Relaxed structures: P63/mcm Zr5Al3C(10-10) on P63/mmc InGaO3(0001)

2 cells of Zr5Al3C(10-10) on 10 of InGaO3(0001), with [0001] along [01-10]; the film is strained by +2.4% and +0.1% in the plane and −0.8% along its normal. The learned potential PET-MAD placed the film on the substrate, for up to three pairs of terminations. DFT then relaxed up to 6 Å on each side of the interface, with the rest of the substrate held and the rest of the film rigid, and the same atoms of each slab alone.

The interface (24 Al, 8 C, 30 Ga, 30 In, 90 O and 40 Zr atoms), relaxed in r2SCAN+rVV10:
222
Lattice="-4.9823 -2.8765 0 8.3038 -14.3826 0 0 0 46.08" pbc="T T F"
O 4.586 -14.615 6.809
O 2.925 -11.739 6.809
O 1.264 -8.862 6.809
O -0.396 -5.986 6.809
O -2.057 -3.109 6.809
Ga 3.694 -13.212 7.51
Ga 2.033 -10.335 7.51
Ga 0.373 -7.459 7.51
Ga -1.288 -4.582 7.51
Ga -2.949 -1.706 7.51
O 3.365 -13.398 9.291
O 1.704 -10.522 9.291
O 0.043 -7.645 9.291
O -1.617 -4.769 9.291
O -3.278 -1.892 9.291
O 6.601 -13.447 9.374
O 4.94 -10.571 9.374
O 3.28 -7.694 9.374
O 1.619 -4.818 9.374
O -0.042 -1.941 9.374
In 6.601 -11.53 10.329
In 4.94 -8.653 10.329
In 3.279 -5.777 10.329
In 1.618 -2.9 10.329
In -0.042 -0.024 10.329
In 5.013 -14.364 10.485
In 3.352 -11.488 10.485
In 1.691 -8.611 10.485
In 0.03 -5.734 10.485
In -1.63 -2.858 10.485
O 3.332 -15.334 11.416
O 1.671 -12.458 11.416
O 0.01 -9.581 11.416
O -1.651 -6.705 11.416
O -3.311 -3.828 11.416
O 6.632 -15.346 11.493
O 4.971 -12.469 11.493
O 3.31 -9.593 11.493
O 1.65 -6.716 11.493
O -0.011 -3.84 11.493
Ga 3.322 -15.341 13.41
O 4.982 -14.383 13.41
Ga 1.661 -12.465 13.41
Ga 4.982 -12.465 13.41
O 3.322 -11.506 13.41
O 6.643 -11.506 13.41
Ga 0 -9.588 13.41
Ga 3.322 -9.588 13.41
O 1.661 -8.63 13.41
O 4.982 -8.63 13.41
Ga -1.661 -6.712 13.41
Ga 1.661 -6.712 13.41
O 0 -5.753 13.41
O 3.321 -5.753 13.41
Ga -3.321 -3.835 13.41
Ga 0 -3.835 13.41
O -1.661 -2.876 13.41
O 1.661 -2.876 13.41
Ga -1.661 -0.959 13.41
O 0 0 13.41
O 3.322 -15.341 15.365
O 1.661 -12.465 15.365
O 4.982 -12.465 15.365
O 0 -9.588 15.365
O 3.322 -9.588 15.365
O -1.661 -6.712 15.365
O 1.661 -6.712 15.365
O -3.321 -3.835 15.365
O 0 -3.835 15.365
O -1.661 -0.959 15.365
In 4.982 -14.383 16.417
In 3.322 -11.506 16.417
In 6.643 -11.506 16.417
In 1.661 -8.63 16.417
In 4.982 -8.63 16.417
In 0 -5.753 16.417
In 3.321 -5.753 16.417
In -1.661 -2.876 16.417
In 1.661 -2.876 16.417
In 0 0 16.417
O 3.322 -13.424 17.468
O 6.643 -13.424 17.468
O 1.661 -10.547 17.468
O 4.982 -10.547 17.468
O 0 -7.671 17.468
O 3.322 -7.671 17.468
O -1.661 -4.794 17.468
O 1.661 -4.794 17.468
O -3.321 -1.918 17.468
O 0 -1.918 17.468
O 4.982 -14.383 19.424
Ga 3.322 -13.424 19.424
Ga 6.643 -13.424 19.424
O 3.322 -11.506 19.424
O 6.643 -11.506 19.424
Ga 1.661 -10.547 19.424
Ga 4.982 -10.547 19.424
O 1.661 -8.63 19.424
O 4.982 -8.63 19.424
Ga 0 -7.671 19.424
Ga 3.322 -7.671 19.424
O 0 -5.753 19.424
O 3.321 -5.753 19.424
Ga -1.661 -4.794 19.424
Ga 1.661 -4.794 19.424
O -1.661 -2.876 19.424
O 1.661 -2.876 19.424
Ga -3.321 -1.918 19.424
Ga 0 -1.918 19.424
O 0 0 19.424
O 3.205 -13.405 21.329
O 6.735 -13.374 21.349
O -3.34 -2.031 21.348
O 1.657 -10.556 21.411
O -0.027 -7.706 21.44
O 3.31 -7.646 21.44
O 1.666 -4.837 21.414
O -1.638 -4.728 21.401
O -0.042 -1.88 21.429
O 5.024 -10.562 21.454
In 4.964 -14.394 21.926
In -3.323 -5.735 22.3
In 3.374 -11.538 22.408
In 1.648 -8.649 22.416
In 4.986 -8.648 22.442
In -0.02 -5.755 22.402
In -1.676 -2.82 22.5
In 8.252 -14.341 22.565
In 6.65 -11.559 22.6
In 3.294 -5.752 22.572
O 4.987 -12.755 23.396
O 3.51 -15.241 23.466
O 6.43 -15.233 23.462
O 1.776 -12.426 23.541
O 3.302 -9.608 23.546
O -1.714 -6.608 23.509
O -3.37 -3.858 23.519
O -0.043 -9.686 23.638
O 1.564 -6.76 23.641
O 0.087 -3.797 23.554
Ga 5.045 -14.411 24.641
Ga 2.29 -12.606 25.347
Al 0.225 -3.989 25.339
Ga 2.743 -9.199 25.375
Ga -1.401 -5.943 25.421
Ga -3.237 -4.191 25.36
O 5.955 -11.195 25.499
Al 0.041 -9.711 25.484
Zr 1.163 -6.948 25.728
O 1.635 -4.92 25.984
O 0.145 -2.373 26.018
O 7.961 -14.009 26.13
O 0.716 -11.308 26.096
Al 4.565 -10.722 26.505
Al 4.692 -16.34 26.586
Zr 7.094 -12.321 26.827
Zr -1.681 -7.993 27.149
Zr 4.503 -13.556 27.2
Zr -0.54 -1.205 27.684
Zr 3.734 -8.351 27.834
Zr -2.143 -4.226 27.843
Zr 1.988 -11.349 27.856
C 2.757 -9.866 29.331
Al 2.145 -6.434 29.321
Al -0.815 -6.325 29.295
C -3.856 -4.219 29.261
C -1.327 -2.724 29.268
Zr 4.77 -16.205 29.415
Al 2.97 -13.638 29.412
Al 6.474 -13.508 29.366
C 0.309 -11.36 29.403
Zr 4.909 -10.842 29.4
Zr 0.6 -9.031 29.397
Zr 0.815 -3.629 29.414
Zr -0.584 -1.229 30.924
Zr 1.987 -11.44 31.005
Zr 3.537 -8.405 30.983
Zr -2.166 -4.267 30.95
Zr 2.32 -14.981 31.732
Zr 4.811 -13.544 31.739
Zr -1.832 -7.789 31.732
Zr 0.66 -6.353 31.739
Al 4.818 -10.678 32.228
Al 0.645 -9.22 32.228
Al 0.666 -3.486 32.228
Al -3.506 -2.029 32.228
Al 6.9 -14.272 33.619
Al 2.721 -12.815 33.617
Al 2.748 -7.08 33.619
Al -1.431 -5.624 33.617
Zr 0.244 -11.385 34.114
Zr 2.735 -9.946 34.109
Zr -3.908 -4.194 34.114
Zr -1.417 -2.755 34.109
Zr 4.027 -15.059 34.874
Zr 5.597 -12.03 34.874
Zr -0.125 -7.868 34.874
Zr 1.445 -4.838 34.874
C 2.321 -14.983 36.456
Zr 6.991 -14.438 36.485
C 4.811 -13.544 36.455
Zr 2.633 -12.651 36.486
Al 1.09 -9.959 36.468
Al 4.38 -9.937 36.472
C -1.831 -7.792 36.456
Zr 2.84 -7.247 36.485
C 0.659 -6.353 36.455
Zr -1.519 -5.459 36.486
Al -3.062 -2.767 36.468
Al 0.228 -2.746 36.472
Zr 4.034 -15.066 38.017
Zr 5.598 -12.024 38.015
Zr -0.118 -7.875 38.017
Zr 1.446 -4.833 38.015
Zr 0.25 -11.377 38.781
Zr 2.73 -9.953 38.798
Zr -3.902 -4.185 38.781
Zr -1.422 -2.762 38.798
Al 6.896 -14.278 39.336
Al 2.718 -12.82 39.33
Al 2.744 -7.087 39.336
Al -1.434 -5.629 39.33

The strained slab of P63/mcm Zr5Al3C(10-10) alone (24 Al, 8 C and 40 Zr atoms), relaxed in r2SCAN+rVV10:
72
Lattice="-4.9823 -2.8765 0 8.3038 -14.3826 0 0 0 25.92" pbc="T T F"
Al 4.768 -10.766 6.516
Al 0.568 -9.271 6.515
Al 0.616 -3.575 6.516
Al -3.584 -2.08 6.515
Zr 4.75 -13.615 7.049
Zr 0.598 -6.424 7.049
Zr 2.256 -15.048 7.077
Zr -1.896 -7.857 7.077
Zr 1.888 -11.534 7.84
Zr 3.457 -8.499 7.84
Zr -2.264 -4.343 7.84
Zr -0.695 -1.308 7.84
Zr 4.649 -16.323 9.391
Al 3.103 -13.613 9.402
Al 6.396 -13.611 9.402
C 0.18 -11.456 9.387
Zr 4.847 -10.901 9.39
C 2.671 -10.017 9.386
Zr 0.498 -9.132 9.391
Al -1.049 -6.422 9.402
Al 2.244 -6.419 9.402
C -3.971 -4.264 9.387
Zr 0.695 -3.71 9.39
C -1.481 -2.825 9.386
Zr 1.883 -11.525 10.998
Zr 3.46 -8.509 10.998
Zr -2.269 -4.334 10.998
Zr -0.692 -1.317 10.998
Zr 2.257 -15.049 11.77
Zr 4.748 -13.613 11.776
Zr -1.895 -7.858 11.77
Zr 0.597 -6.421 11.776
Al 4.755 -10.746 12.265
Al 0.583 -9.289 12.265
Al 0.603 -3.555 12.265
Al -3.569 -2.098 12.265
Al 6.837 -14.34 13.656
Al 2.658 -12.884 13.655
Al 2.685 -7.149 13.656
Al -1.494 -5.693 13.655
Zr 2.672 -10.015 14.146
Zr -1.48 -2.824 14.146
Zr 0.181 -11.454 14.152
Zr -3.971 -4.263 14.152
Zr 3.964 -15.128 14.911
Zr 5.534 -12.098 14.911
Zr -0.188 -7.936 14.911
Zr 1.382 -4.907 14.911
C 2.258 -15.052 16.494
Zr 6.929 -14.507 16.522
C 4.748 -13.613 16.492
Zr 2.57 -12.719 16.523
Al 1.027 -10.027 16.505
Al 4.317 -10.006 16.509
C -1.894 -7.861 16.494
Zr 2.777 -7.315 16.522
C 0.596 -6.422 16.492
Zr -1.582 -5.528 16.523
Al -3.125 -2.836 16.505
Al 0.166 -2.815 16.509
Zr 3.971 -15.135 18.054
Zr 5.535 -12.093 18.053
Zr -0.181 -7.943 18.054
Zr 1.383 -4.902 18.053
Zr 0.187 -11.445 18.818
Zr 2.667 -10.022 18.835
Zr -3.965 -4.254 18.818
Zr -1.485 -2.83 18.835
Al 6.833 -14.347 19.373
Al 2.655 -12.889 19.367
Al 2.681 -7.155 19.373
Al -1.497 -5.697 19.367
